Relaxed structures: amorphous SiO2/HfO2 with an oxide layer of 50% Ba and 50% Cs

Each slab has the added oxide between SiO2 below and HfO2 above. Learned potentials melted, quenched and relaxed it. DFT then relaxed only its middle, for up to 12 steps.

A slab (Ba4Cs4Hf24O102Si24), relaxed in r2SCAN:
158
Lattice="10.5 0 0 0 10.5 0 0 0 30" pbc="T T F"
O 1.726 0.815 5.214
O 8.563 4.352 5.268
O 8.873 7.211 5.347
O 9.904 9.843 5.335
O 4.494 1.259 5.413
O 7.326 1.817 5.538
O 9.898 2.016 5.572
O 2.766 3.223 5.595
O 5.592 3.574 5.819
Si 0.227 0.651 5.876
Si 2.967 1.622 5.906
Si 8.208 5.837 5.924
O 6.58 5.995 5.876
Si 8.563 2.838 5.953
Si 5.797 2.002 6.081
O 1.761 5.754 6.1
Si 9.53 8.482 6.163
Si 2.728 4.519 6.549
Si 5.654 4.928 6.685
O 0.451 7.987 6.717
O 4.114 5.325 6.81
Si 1.43 6.865 7.251
O 8.553 8.902 7.376
O 0.432 0.506 7.492
O 2.876 1.287 7.5
O 8.64 5.703 7.495
O 8.455 3.114 7.567
O 5.712 1.647 7.652
O 2.737 7.598 7.881
O 2.188 3.916 7.964
O 6.353 4.644 8.131
Si 7.969 4.474 8.341
Si 1.719 0.686 8.476
O 0.811 6.047 8.503
O 6.681 10.021 8.794
Si 8.082 9.222 8.874
Si 5.758 0.826 9.025
O 2.012 9.739 8.952
Si 1.588 4.77 9.239
Si 2.291 8.259 9.386
O 4.299 0.316 9.498
O 8.497 7.805 9.612
O 1.457 1.578 9.788
O 8.998 10.262 9.751
O 0.327 4.002 9.876
O 8.251 4.425 9.912
O 0.866 7.921 10.151
O 6.39 1.592 10.303
O 2.649 5.185 10.412
O 3.553 8.425 10.425
Si 9.822 7.627 10.626
Si 9.624 4.572 10.775
Si 3.934 9.98 10.856
Cs 6.012 6.578 11.078
O 9.753 6.127 11.159
Si 1.418 1.148 11.356
Si 9.156 10.21 11.373
O 2.663 0.134 11.603
O 0.02 0.429 11.744
O 5.318 10.072 11.714
Si 6.341 0.877 11.79
O 9.407 8.658 11.817
O 7.849 0.326 12.106
O 3.779 3.472 12.115
O 9.594 3.724 12.13
Si 2.971 4.894 12.089
O 1.369 2.367 12.351
O 1.458 4.834 12.734
O 5.871 1.958 12.852
O 3.809 5.994 12.886
Si 0.509 3.55 13.055
Si 4.412 2.674 13.457
O 6.72 6.165 13.722
O 3.511 1.587 14.124
Ba 7.691 3.753 14.212
O 5.047 3.794 14.411
O 10.495 3.319 14.505
Hf 5.065 5.916 14.726
Cs 0.796 0.476 14.949
O 5.037 7.751 15.531
Ba 7.513 8.03 15.987
O 8.092 0.086 16.147
O 6.511 5.275 16.167
O 3.673 5.389 16.462
O 8.259 3.133 16.605
Cs 4.463 1.136 16.797
Cs 0.633 4.753 16.844
O 0.592 8.745 16.931
Ba 3.204 7.95 17.207
Hf 8.317 1.341 17.562
Hf 7.312 4.522 17.739
O 8.49 6.178 18.09
Hf 4.091 4.757 18.231
O 10.12 0.951 18.341
O 5.679 3.372 18.327
Hf 0.255 9.531 18.589
O 2.851 3.202 18.742
O 6.783 0.691 18.751
O 5.741 5.98 18.835
O 2.265 9.824 18.983
O 2.78 6.096 19.076
O 8.593 9.036 19.125
O 8.079 2.996 19.159
Hf 8.965 7.003 19.785
O 0.287 7.869 19.822
O 5.091 9.133 19.909
Hf 6.41 2.568 20.229
O 10.218 5.463 20.216
Hf 6.964 9.799 20.174
O 4.718 1.377 20.425
Ba 10.19 2.808 20.52
Hf 3.255 2.781 20.614
Hf 1.512 6.325 20.589
Hf 3.362 9.855 20.599
O 4.798 4.163 20.67
Hf 5.879 5.886 20.795
O 7.345 7.641 20.978
O 7.318 4.621 21.071
O 7.503 1.013 21.178
O 2.256 1.077 21.169
O 2.129 4.432 21.216
O 2.576 8.053 21.205
O 0.876 2.763 22.807
O 6.126 2.763 22.813
O 0.874 6.264 22.809
O 6.124 6.265 22.814
O 0.874 9.762 22.808
O 6.123 9.764 22.814
O 3.405 2.764 23.007
O 8.653 2.764 23.011
O 3.403 6.263 23.008
O 8.651 6.267 23.012
O 3.402 9.764 23.008
O 8.651 9.765 23.011
Hf 2.291 1.014 23.291
Hf 7.54 1.015 23.299
Hf 2.292 4.512 23.292
Hf 7.542 4.514 23.297
Hf 2.29 8.013 23.292
Hf 7.538 8.015 23.301
Hf 4.877 2.762 24.398
Hf 10.129 2.764 24.395
Hf 4.875 6.262 24.398
Hf 10.127 6.264 24.395
Hf 4.874 9.763 24.398
Hf 10.127 9.763 24.395
O 0.922 1.014 24.763
O 3.729 1.014 24.821
O 6.171 1.013 24.771
O 8.982 1.015 24.824
O 0.923 4.511 24.763
O 3.731 4.513 24.822
O 6.171 4.513 24.768
O 8.983 4.516 24.823
O 0.922 8.014 24.766
O 3.729 8.014 24.82
O 6.17 8.014 24.773
O 8.982 8.016 24.824

A slab (Ba4Cs4Hf24O102Si24), relaxed in r2SCAN:
158
Lattice="10.5 0 0 0 10.5 0 0 0 30" pbc="T T F"
O 9.453 1.031 5.241
O 0.976 9.902 5.233
O 2.692 1.472 5.254
O 9.105 8.671 5.44
O 3.424 9.337 5.426
O 3.265 4.152 5.476
O 4.354 6.725 5.499
O 8.498 3.562 5.623
Si 9.963 10.041 5.753
Si 2.359 10.477 5.848
O 0.69 3.065 5.872
O 5.934 4.643 5.911
Si 9.647 2.476 6.036
Si 2.338 2.895 6.004
O 8.193 6.123 5.967
Si 4.397 5.188 6.114
Si 4.208 8.184 6.246
Si 7.524 4.675 6.351
O 5.645 8.907 6.525
Si 8.807 7.499 6.573
O 10.143 7.243 7.436
O 9.979 10.101 7.375
O 2.252 0.192 7.48
O 9.347 2.107 7.599
O 2.799 2.696 7.56
O 3.351 7.867 7.599
O 7.481 0.161 7.727
O 3.961 5.355 7.683
O 7.769 8.031 7.68
Si 6.704 9.219 7.71
O 7.533 4.379 7.938
Si 9.003 0.622 8.156
Si 2.952 1.328 8.425
Si 3.072 6.487 8.435
O 1.5 6.109 8.568
O 4.458 0.77 8.689
Si 0.118 6.792 8.913
O 6.058 9.244 9.145
Si 6.626 4.895 9.277
O 6.056 6.474 9.422
O 9.699 5.621 9.53
O 9.349 0.567 9.695
O 5.346 3.972 9.67
O 2.267 1.663 9.808
O 3.451 6.723 9.947
Si 5.04 10.144 9.951
O 0.242 7.908 10.115
Si 4.916 6.968 10.544
O 7.565 4.751 10.585
Si 8.959 5.434 10.947
O 4.818 8.594 10.979
O 5.55 0.615 11.116
Si 9.972 0.512 11.181
O 3.103 3.603 11.159
Si 4.618 4.11 11.152
Si 2.158 2.02 11.412
O 1.024 0.601 11.491
O 8.837 6.938 11.629
Si 10.067 8.064 11.603
O 4.925 5.715 11.657
O 9.382 9.549 11.694
O 9.2 1.726 11.951
O 9.653 4.462 12.003
O 5.401 3.1 12.188
O 3.353 1.328 12.341
O 1.085 2.885 12.333
Si 4.971 1.537 12.396
Si 9.99 2.99 12.653
O 0.439 7.866 12.923
Ba 7.182 9.476 13.249
O 5.595 0.919 13.713
O 9.654 3.005 14.186
Cs 2.297 4.874 14.172
Si 0.373 8.346 14.586
Cs 8.54 5.576 14.683
O 1.456 9.509 14.813
O 9.322 8.95 14.858
Ba 3.849 10.247 15.318
O 0.635 6.985 15.388
Ba 0.303 1.25 15.622
O 6.521 9.221 15.625
O 2.708 2.08 15.908
Cs 7.267 2.207 16.175
Hf 8.128 8.907 16.735
O 8.411 7.091 16.984
O 10.195 3.375 17.174
Cs 5.42 6.497 17.394
O 5.002 3.444 17.494
O 9.593 10.136 17.536
Hf 3.337 2.401 17.685
O 4.28 0.578 17.762
Ba 0.222 6.497 17.937
O 2.181 4.146 18.608
O 6.988 8.996 18.648
O 1.601 1.367 18.816
Hf 0.302 3.176 18.933
O 7.285 4.716 18.889
O 1.325 8.735 18.949
O 6.581 1.457 19.106
O 4.222 8.373 19.14
Hf 5.306 10.127 19.198
Hf 0.099 10.313 19.234
Hf 5.789 3.492 19.366
O 9.597 1.711 19.655
O 4.009 2.484 19.868
O 10.01 4.617 19.971
O 9.085 7.035 19.962
O 4.642 5.016 20.053
Hf 2.699 8.535 20.378
Hf 2.799 4.78 20.488
Hf 8.224 5.25 20.517
Hf 7.776 8.367 20.485
O 9.114 9.924 20.504
Hf 7.908 1.249 20.587
Hf 2.641 1.345 20.68
O 3.92 10.302 20.676
O 2.038 6.613 20.799
O 1.384 10.207 21.049
O 6.605 10.15 21.042
O 1.613 3.126 21.082
O 7.056 3.166 21.059
O 6.794 6.697 21.109
O 2.741 1.412 22.706
O 7.992 1.411 22.708
O 2.741 4.906 22.704
O 7.99 4.908 22.709
O 2.739 8.411 22.702
O 7.989 8.409 22.707
O 0.213 1.414 22.903
O 5.463 1.407 22.896
O 0.211 4.91 22.9
O 5.463 4.904 22.901
O 0.211 8.411 22.902
O 5.461 8.405 22.899
Hf 1.331 3.162 23.191
Hf 6.581 3.156 23.189
Hf 1.326 6.66 23.186
Hf 6.577 6.655 23.19
Hf 1.327 10.162 23.189
Hf 6.578 10.157 23.189
Hf 3.995 1.405 24.29
Hf 9.244 1.411 24.294
Hf 3.992 4.903 24.29
Hf 9.243 4.908 24.293
Hf 3.99 8.405 24.287
Hf 9.24 8.409 24.292
O 2.7 3.16 24.666
O 5.142 3.152 24.715
O 7.949 3.159 24.666
O 10.392 3.162 24.719
O 2.696 6.661 24.657
O 5.137 6.654 24.714
O 7.945 6.662 24.665
O 10.388 6.658 24.715
O 2.697 10.157 24.661
O 5.139 10.156 24.711
O 7.947 10.159 24.664
O 10.389 10.161 24.714

A slab (Ba4Cs4Hf24O102Si24), relaxed in r2SCAN:
158
Lattice="10.5 0 0 0 10.5 0 0 0 30" pbc="T T F"
O 9.097 1.572 5.187
O 8.231 4.339 5.276
O 7.171 6.848 5.277
O 8.261 9.441 5.333
O 0.413 10.182 5.576
Si 9.341 0.075 5.838
O 5.529 4.785 5.948
O 3.192 10.084 5.928
Si 8.939 3.014 5.979
Si 7.1 5.345 5.958
Si 7.196 8.347 5.965
O 5.653 8.899 5.983
O 5.599 0.946 6.161
O 2.897 3.779 6.4
O 10.487 3.394 6.49
Si 4.717 10.113 6.548
Si 1.708 10.411 6.56
O 1.726 1.472 6.999
O 7.702 2.66 7.003
Si 4.393 4.19 7.006
Si 1.526 3.075 7.064
Si 6.295 1.896 7.3
O 9.164 0.213 7.456
O 7.541 5.536 7.517
O 7.702 8.119 7.494
O 5.116 2.912 7.702
O 1.435 9.415 7.816
O 4.138 5.215 8.239
O 4.487 10.1 8.157
O 6.744 0.899 8.491
Si 7.386 6.855 8.461
O 1.603 3.578 8.597
O 3.206 7.559 8.611
Si 8.28 0.438 8.776
O 5.848 6.997 8.96
Si 2.167 8.704 9.097
Si 4.323 6.508 9.18
O 8.367 6.694 9.717
O 8.122 9.579 9.652
Si 4.426 10.356 9.747
O 8.844 1.542 9.855
O 1.089 5.607 10.02
O 4.269 1.413 10.098
Si 1.522 4.066 10.1
O 1.002 8.147 10.068
O 3.001 9.668 10.119
O 3.013 3.747 10.643
O 5.622 9.666 10.61
O 4.135 6.304 10.757
Si 0.898 6.841 11.022
Si 7.2 9.54 10.987
O 0.461 3.348 11.076
Si 3.538 2.331 11.213
Si 8.402 6.82 11.334
Si 8.666 1.564 11.492
O 2.217 1.561 11.793
O 9.965 6.977 11.768
O 7.556 8.162 11.759
O 7.626 0.338 11.886
O 7.798 5.537 12.05
O 10.105 1.18 12.156
O 8.12 2.924 12.156
O 2.016 6.745 12.186
Si 0.815 2.311 12.305
O 4.636 2.592 12.337
Si 3.671 6.456 12.334
Si 7.782 4.252 13.082
O 3.811 5.016 13.089
Cs 1.617 9.534 13.085
O 4.334 7.612 13.171
O 6.223 4.191 13.528
Si 4.66 3.698 13.564
O 0.928 2.883 13.742
Cs 5.051 -0.001 13.954
O 8.719 4.529 14.338
O 4.146 3.005 14.879
Ba 5.897 6.531 15.244
Cs 1.062 6.615 15.308
Cs 9.141 0.194 15.369
O 1.67 10.345 15.795
O 6.723 9.039 15.887
Ba 1.674 2.679 16.08
O 6.734 4.111 16.248
O 3.639 5.867 16.281
Hf 8.576 4.315 16.472
O 9.66 2.694 16.709
O 4.355 0.156 16.844
O 9.167 6.222 16.913
Ba 4.98 2.871 17.404
Hf 2.557 9.94 17.43
Hf 5.962 9.652 17.497
O 4.451 8.241 18.048
O 1.621 8.262 18.041
Hf 3.913 6.138 18.134
O 6.686 0.947 18.232
O 1.786 1.065 18.4
O 5.742 5.514 18.426
O 0.65 4.941 18.624
O 8.376 4.448 18.774
Hf 9.623 6.19 18.846
O 3.267 4.383 18.907
O 6.69 8.534 19.099
Ba 9.719 1.963 19.186
O 9.801 8.28 19.32
O 4.308 1.551 19.823
O 3.094 9.612 19.944
Hf 6.857 5.094 20.041
O 3.059 6.904 19.978
Hf 1.356 8.353 20.027
Hf 4.723 8.297 20.135
Hf 6.354 1.214 20.187
Hf 1.862 4.854 20.188
O 8.185 0.13 20.288
Hf 2.473 1.089 20.306
O 8.255 6.517 20.338
Hf 8.167 8.669 20.41
O 6.325 3.19 20.624
O 1.197 2.974 20.666
O 0.611 6.51 20.726
O 5.663 6.639 20.836
O 0.775 10.196 20.77
O 5.619 9.97 20.867
O 1.964 1.349 22.392
O 7.216 1.357 22.399
O 7.216 4.847 22.399
O 1.966 4.853 22.393
O 1.966 8.351 22.397
O 7.215 8.351 22.398
O 4.688 1.352 22.588
O 9.937 1.351 22.588
O 4.689 4.85 22.591
O 9.939 4.852 22.59
O 4.689 8.35 22.592
O 9.937 8.352 22.591
Hf 0.553 3.102 22.874
Hf 5.806 3.101 22.884
Hf 0.554 6.602 22.88
Hf 5.803 6.6 22.881
Hf 0.553 10.101 22.878
Hf 5.803 10.102 22.879
Hf 3.217 1.349 23.977
Hf 8.469 1.351 23.982
Hf 3.216 4.849 23.98
Hf 8.469 4.85 23.983
Hf 3.218 8.35 23.981
Hf 8.468 8.351 23.982
O 1.923 3.102 24.347
O 4.364 3.099 24.406
O 7.174 3.104 24.362
O 9.617 3.1 24.403
O 1.923 6.601 24.355
O 4.364 6.599 24.406
O 7.174 6.602 24.354
O 9.615 6.601 24.405
O 1.923 10.105 24.352
O 4.364 10.1 24.403
O 7.173 10.105 24.352
O 9.615 10.101 24.406

A slab (Ba4Cs4Hf24O102Si24), relaxed in r2SCAN:
158
Lattice="10.5 0 0 0 10.5 0 0 0 30" pbc="T T F"
O 8.244 7.063 5.143
O 8.393 4.509 5.153
O 7.973 9.884 5.228
O 0.347 5.81 5.364
O 7.394 2.097 5.495
O 5.726 4.216 5.628
O 3.001 4.612 5.657
Si 9.213 5.822 5.68
O 9.852 1.128 5.832
Si 7.237 3.66 5.932
Si 8.248 0.815 6.004
Si 8.273 8.459 5.985
O 0.649 3.451 6.075
Si 1.443 4.853 6.168
O 4.195 2.248 6.264
Si 4.308 3.884 6.352
O 9.821 8.393 6.421
Si 0.405 1.994 6.712
O 1.873 1.411 6.962
O 1.326 9.439 7.231
O 9.158 5.789 7.306
Si 3.43 1.327 7.352
O 7.431 8.527 7.4
O 7.485 3.846 7.545
O 3.8 10.243 7.457
O 7.784 0.582 7.558
O 1.698 5.361 7.698
Si 0.031 8.687 7.824
O 4.382 4.26 7.955
O 3.086 7.684 8.019
O 10.147 2.132 8.107
Si 2.68 9.255 8.079
Si 8.338 4.94 8.403
Si 7.905 9.722 8.439
Si 1.965 6.646 8.637
O 0.535 7.417 8.694
O 3.798 1.893 8.824
O 9.495 9.501 8.768
Si 3.456 3.449 9.074
O 1.832 3.347 9.2
O 7.173 5.722 9.368
Si 0.612 2.269 9.464
O 9.429 4.529 9.5
O 2.721 9.463 9.699
O 1.078 0.77 9.758
O 7.027 9.851 9.752
O 2.403 6.171 10.115
Cs 7.001 2.319 10.216
O 4.232 3.946 10.324
Si 2.11 0.026 10.762
O 10.384 2.676 10.823
Si 6.707 6.328 10.845
O 5.862 7.779 10.813
Si 9.78 4.185 11.097
Si 6.391 9.322 11.173
O 3.111 1.152 11.332
O 5.413 0.038 11.636
O 0.54 5.093 11.618
Si 1.957 5.86 11.664
O 8.035 6.7 11.688
O 5.783 5.263 11.759
Si 4.499 4.211 11.861
O 8.574 4.005 12.048
O 1.447 9.754 11.994
O 7.519 9.171 12.305
O 3.158 4.977 12.383
Si 4.326 1.09 12.451
O 4.84 2.731 12.459
O 1.857 7.209 12.54
O 9.947 8.26 12.505
Si 8.415 7.872 12.827
Si 0.961 8.537 12.999
O 3.874 0.496 13.812
Cs 4.865 7.739 13.986
Cs 0.65 2.041 14.11
Ba 7.454 4.725 14.265
O 8.084 7.421 14.294
O 1.139 8.884 14.531
O 5.971 2.419 15.293
O 9.264 3.91 15.611
O 5.392 5.504 15.787
O 2.941 3.522 16.102
O 5.714 9.589 16.062
Ba 3.179 10.083 16.076
O 8.43 1.116 16.33
Hf 4.939 3.72 16.456
Cs 0.822 5.964 16.522
Hf 6.371 0.846 16.555
Ba 9.55 9.312 16.557
Hf 8.793 2.887 17.181
O 1.541 1.016 17.348
O 4.646 1.396 17.455
O 6.84 3.485 17.565
O 0.163 3.268 17.831
Ba 6.085 7.44 17.787
Hf 2.367 2.889 17.916
O 8.752 7.622 18.081
O 4.292 3.933 18.387
O 6.783 0.213 18.574
O 3.226 9.738 18.727
O 9.9 0.103 18.848
O 3.777 6.89 18.87
O 1.874 4.283 19.245
O 8.45 5.014 19.213
Hf 1.411 0.43 19.273
Hf 4.749 0.617 19.439
O 8.524 2.506 19.378
O 3.033 1.698 19.523
Hf 6.798 3.894 19.58
Hf 10.276 3.831 19.817
Hf 8.279 0.413 19.929
Hf 3.608 5.068 19.988
Hf 8.983 6.999 19.951
O 5.662 5.464 20.168
Hf 3.308 8.217 20.238
O 5.845 2.194 20.259
O 0.057 5.762 20.272
O 1.371 9.175 20.328
O 0.665 2.021 20.396
O 5.102 9.318 20.441
O 8.533 9.1 20.588
O 2.477 6.393 20.96
O 7.647 6.576 21.381
O 9.456 3.584 21.749
O 10 7.591 21.709
O 4.274 4.003 21.894
O 6.905 0.622 22.003
O 9.612 0.726 22.032
O 6.802 4.069 22.013
O 4.341 7.473 22.018
Hf 0.199 9.533 21.968
O 4.291 0.624 22.054
O 1.52 4.096 22.237
Hf 0.85 6.092 22.22
Hf 5.781 2.35 22.39
Hf 5.887 5.883 22.42
Hf 0.449 2.294 22.497
O 1.592 0.437 22.561
Hf 5.688 9.563 22.733
O 1.613 8.041 22.767
Hf 8.463 7.305 23.091
O 6.487 7.831 23.221
Hf 8.374 3.997 23.415
O 9.766 5.729 23.427
Hf 3.067 4.099 23.539
O 9.202 9.204 23.53
Hf 8.242 0.683 23.568
Hf 3.167 0.819 23.701
Hf 3.308 7.446 23.676
O 4.414 2.42 23.93
O 7.135 2.436 23.898
O 4.493 5.711 23.939
O 7.336 5.671 23.917
O 9.61 2.353 24.049
O 2.038 5.854 23.981
O 1.937 2.429 24.102
O 3.869 9.4 24.125
O 6.625 10.24 24.308

A slab (Ba4Cs4Hf24O102Si24), relaxed in r2SCAN:
158
Lattice="10.5 0 0 0 10.5 0 0 0 30" pbc="T T F"
O 4.413 2.258 5.168
O 3.94 5.146 5.218
O 2.058 3.404 5.357
O 4.41 7.723 5.473
O 2.868 0.084 5.629
O 1.858 6.798 5.628
O 5.436 10.142 5.56
Si 3.628 3.621 5.702
O 9.622 7.086 5.676
O 7.02 7.79 5.834
Si 4.308 0.776 5.917
O 0.536 1.276 5.866
Si 3.434 6.524 5.954
O 0.703 9.109 6.047
Si 5.616 8.594 6.123
O 10.113 3.799 6.198
Si 0.883 2.815 6.286
O 7.891 5.193 6.307
Si 0.564 7.515 6.304
Si 8.194 6.815 6.428
Si 1.424 10.497 6.366
O 8.135 2.381 7.019
Si 8.693 3.921 6.971
O 3.928 3.719 7.291
O 4.317 1.161 7.509
O 3.536 6.479 7.564
O 5.439 8.671 7.74
O 1.507 2.741 7.803
O 0.491 7.145 7.901
O 1.609 0.13 7.987
O 6.822 0.281 8.037
O 8.406 7.182 8.008
Si 4.563 2.6 8.246
Si 7.302 1.797 8.303
O 6.127 2.892 8.344
O 8.848 4.271 8.532
Si 1.221 1.483 8.79
Si 9.74 7.282 8.947
Si 6.03 9.64 8.891
O 10.13 1.543 9.027
Si 3.588 6.548 9.185
O 5.177 6.657 9.677
O 9.713 8.686 9.702
O 4.182 2.649 9.785
O 2.654 7.749 9.802
O 4.813 10.167 9.836
O 7.806 1.759 9.859
O 7.063 8.943 9.9
O 3.083 5.206 9.954
Si 8.825 4.708 10.057
O 9.725 6.073 10.088
O 1.854 1.844 10.241
Si 9.335 1.819 10.396
O 7.317 5.055 10.544
O 1.205 9.935 10.476
O 9.433 3.416 10.925
Si 6.045 6.015 10.903
Si 3.21 2.255 10.984
Si 2.041 8.652 11.023
Si 10.16 9.438 11.111
O 9.69 0.615 11.417
Si 4.553 10.137 11.434
Si 7.17 8.748 11.498
Si 3.358 5.073 11.583
O 5.024 5.128 11.793
O 6.661 7.226 11.82
O 3.991 1.107 11.861
O 3.395 9.09 11.864
O 2.972 3.506 11.98
O 0.689 8.287 11.967
O 8.678 8.973 12.007
O 5.985 9.745 12.153
O 2.628 6.154 12.44
Cs 6.624 2.309 13.254
Cs 0.046 5.71 13.415
Cs 4.376 7.524 14.33
Cs 10.042 9.427 14.769
O 5.23 3.65 15.428
Ba 2.741 3.498 15.764
O 2.4 5.949 15.772
O 7.099 1.054 15.877
O 1.543 1.184 16.076
O 10.137 6.909 16.163
O 8.443 4.257 16.465
O 6.836 6.404 16.483
O 4.38 10.116 16.683
Hf 6.328 4.412 16.752
Hf 8.732 6.044 17.207
Hf 5.826 0.912 17.273
Ba 9.255 1.815 17.288
Hf 1.474 6.636 17.276
O 1.856 8.653 17.271
Hf 2.368 0.101 17.407
Ba 4.998 7.824 18.041
O 6.58 2.792 18.1
O 1.729 4.457 18.151
O 4.967 4.873 18.288
O 3.753 1.257 18.515
O 7.035 10.42 18.467
O 10.29 6.067 18.633
O 0.757 0.48 18.713
O 2.902 6.692 18.815
O 7.517 5.527 18.918
Hf 3.098 4.77 19.512
O 9.753 2.926 19.621
Hf 6.225 4.067 19.719
Hf 0.163 4.638 20.056
O 8.735 8.35 20.137
O 6.21 8.28 20.207
O 1.88 2.921 20.336
O 4.505 3.334 20.314
Hf 7.356 9.932 20.346
Hf 0.424 1.447 20.43
Ba 0.842 8.261 20.428
Hf 3.772 1.475 20.524
Hf 7.549 6.817 20.578
O 5.549 0.472 20.915
O 1.838 5.505 20.905
O 2.148 0.291 21.006
O 9.169 0.365 20.951
O 5.873 5.549 20.981
O 9.175 5.53 21.051
O 0.365 1.682 22.653
O 3.866 1.68 22.65
O 7.367 1.68 22.651
O 0.365 6.933 22.66
O 3.865 6.931 22.655
O 7.37 6.93 22.658
O 0.368 9.655 22.85
O 3.868 9.655 22.847
O 0.368 4.407 22.853
O 3.866 4.406 22.851
O 7.369 4.405 22.85
O 7.372 9.653 22.85
Hf 2.118 0.27 23.135
Hf 5.62 0.268 23.135
Hf 9.119 0.27 23.137
Hf 2.117 5.521 23.143
Hf 5.619 5.519 23.141
Hf 9.118 5.521 23.144
Hf 0.367 2.933 24.239
Hf 3.867 2.931 24.236
Hf 7.368 2.931 24.237
Hf 0.368 8.186 24.243
Hf 3.868 8.184 24.239
Hf 7.37 8.183 24.241
O 2.12 1.639 24.606
O 5.618 1.639 24.604
O 9.115 1.638 24.609
O 2.123 6.89 24.615
O 5.615 6.891 24.61
O 9.116 6.888 24.619
O 2.116 4.079 24.666
O 5.618 4.079 24.664
O 9.118 4.078 24.666
O 2.117 9.332 24.663
O 5.62 9.332 24.662
O 9.12 9.33 24.666

A slab (Ba4Cs4Hf24O102Si24), relaxed in r2SCAN:
158
Lattice="10.5 0 0 0 10.5 0 0 0 30" pbc="T T F"
O 3.448 8.718 5.168
O 0.634 7.739 5.322
O 6.03 9.548 5.297
O 8.596 8.468 5.656
O 4.009 0.845 5.764
O 7.993 0.663 5.929
Si 2.166 7.961 5.893
Si 4.506 9.771 5.879
O 9.42 3.087 6.047
O 9.349 5.873 6.139
O 2.666 6.396 6.12
Si 7.485 9.611 6.07
O 3.148 3.468 6.231
Si 9.773 7.464 6.212
O 10.472 0.589 6.313
Si 9.185 1.55 6.607
Si 3.411 1.947 6.826
Si 2.521 4.906 6.828
Si 9.834 4.478 6.853
O 0.948 4.583 7.002
O 1.863 9.152 7.008
Si 1.078 0.036 7.369
O 2.069 1.305 7.485
O 4.611 9.432 7.476
O 7.209 9.273 7.633
O 10.144 7.732 7.789
O 4.399 2.02 8.124
O 8.902 1.745 8.207
O 3.348 5.159 8.185
O 9.188 4.302 8.341
Si 5.838 8.989 8.431
O 0.243 10.16 8.709
O 5.655 7.423 8.819
Si 10.146 8.708 9.116
Si 9.395 2.919 9.199
O 0.454 2.796 9.505
Si 4.36 2.25 9.734
Si 3.605 5.032 9.766
O 8.781 9.15 9.928
O 5.444 9.437 9.93
O 4.709 3.828 10.003
O 2.812 2.02 10.174
O 0.567 8.001 10.237
O 4.118 6.372 10.381
Si 4.927 7.858 10.423
O 8.453 3.036 10.49
O 2.208 4.575 10.471
Si 1.608 3.074 10.626
O 5.263 1.316 10.669
Ba 7.525 5.551 10.71
O 3.583 8.548 11.271
Si 8.702 9.882 11.414
O 9.297 0.898 11.638
O 5.97 7.495 11.663
Si 0.074 7.596 11.772
O 7.158 9.979 11.84
Ba 1.704 0.209 11.909
O 9.672 6.33 11.859
Si 6.055 0.695 11.977
Si 8.517 2.362 12.041
O 1.164 2.631 12.05
O 9.765 8.983 12.295
O 6.971 1.967 12.358
O 1.488 7.582 12.619
Si 3.105 7.893 12.675
O 6.292 5.229 12.864
O 9.053 3.367 13.094
Si 5.647 6.667 13.094
O 5.064 0.281 13.173
O 3.951 6.612 13.158
O 3.228 9.052 13.802
Cs 0.946 4.7 13.851
O 2.71 1.043 14.06
Cs 4.751 3.246 14.164
Si 3.87 0 14.345
O 6.195 7.373 14.393
Cs 10.38 1.407 15.058
Ba 7.971 5.288 15.27
O 7.376 1.379 15.354
Ba 7.085 9.263 15.726
O 4.463 10.409 15.822
Cs 1.722 7.545 15.853
O 9.86 3.856 16.192
O 9.213 7.442 16.156
Si 7.048 2.049 16.732
O 6.19 3.438 16.801
O 6.204 1.143 17.818
O 8.414 2.051 17.759
O 3.597 2.133 17.917
O 3.277 5.633 17.862
O 8.467 5.514 17.95
O 0.494 5.71 18.003
O 3.205 8.899 17.956
O 5.727 8.902 17.998
O 0.441 9.186 18.017
O 8.425 9.323 17.998
Hf 4.373 0.158 18.104
O 0.515 1.963 18.095
Hf 9.792 3.913 18.105
O 5.76 5.715 18.115
Hf 9.558 7.359 18.073
Hf 4.497 3.984 18.241
Hf 9.749 0.329 18.532
Hf 4.446 7.298 18.52
Hf 1.967 2.129 19.509
Hf 7.183 5.53 19.526
Hf 1.791 5.593 19.527
Hf 1.803 9.017 19.548
Hf 7.056 9.118 19.549
O 2.932 0.308 19.576
Hf 7.092 2.015 19.613
O 8.158 7.356 19.614
O 8.23 3.714 19.684
O 3.026 3.885 19.684
O 8.273 0.406 19.929
O 5.686 3.686 19.867
O 0.526 3.847 19.932
O 2.984 7.278 19.891
O 5.619 0.267 19.985
O 0.448 7.365 19.973
O 0.478 0.266 20.077
O 5.701 7.368 20.08
O 1.601 2.07 21.668
O 6.851 2.06 21.669
O 1.604 5.558 21.663
O 6.853 5.562 21.666
O 1.603 9.061 21.667
O 6.854 9.056 21.668
O 4.326 2.059 21.862
O 9.574 2.064 21.859
O 4.328 5.559 21.859
O 9.577 5.562 21.856
O 4.328 9.058 21.859
O 9.579 9.065 21.861
Hf 0.195 3.813 22.149
Hf 0.195 7.31 22.147
Hf 0.192 0.315 22.152
Hf 5.442 0.309 22.152
Hf 5.443 3.811 22.151
Hf 5.446 7.309 22.152
Hf 2.859 5.559 23.247
Hf 8.111 5.56 23.249
Hf 2.859 9.058 23.25
Hf 2.858 2.061 23.25
Hf 8.108 2.061 23.252
Hf 8.109 9.059 23.251
O 1.565 0.316 23.621
O 6.815 0.31 23.622
O 1.566 3.816 23.625
O 6.817 3.813 23.622
O 1.567 7.31 23.619
O 6.818 7.311 23.625
O 4.005 0.307 23.675
O 9.256 0.312 23.677
O 4.008 3.809 23.675
O 9.259 3.811 23.675
O 4.008 7.308 23.676
O 9.259 7.309 23.672
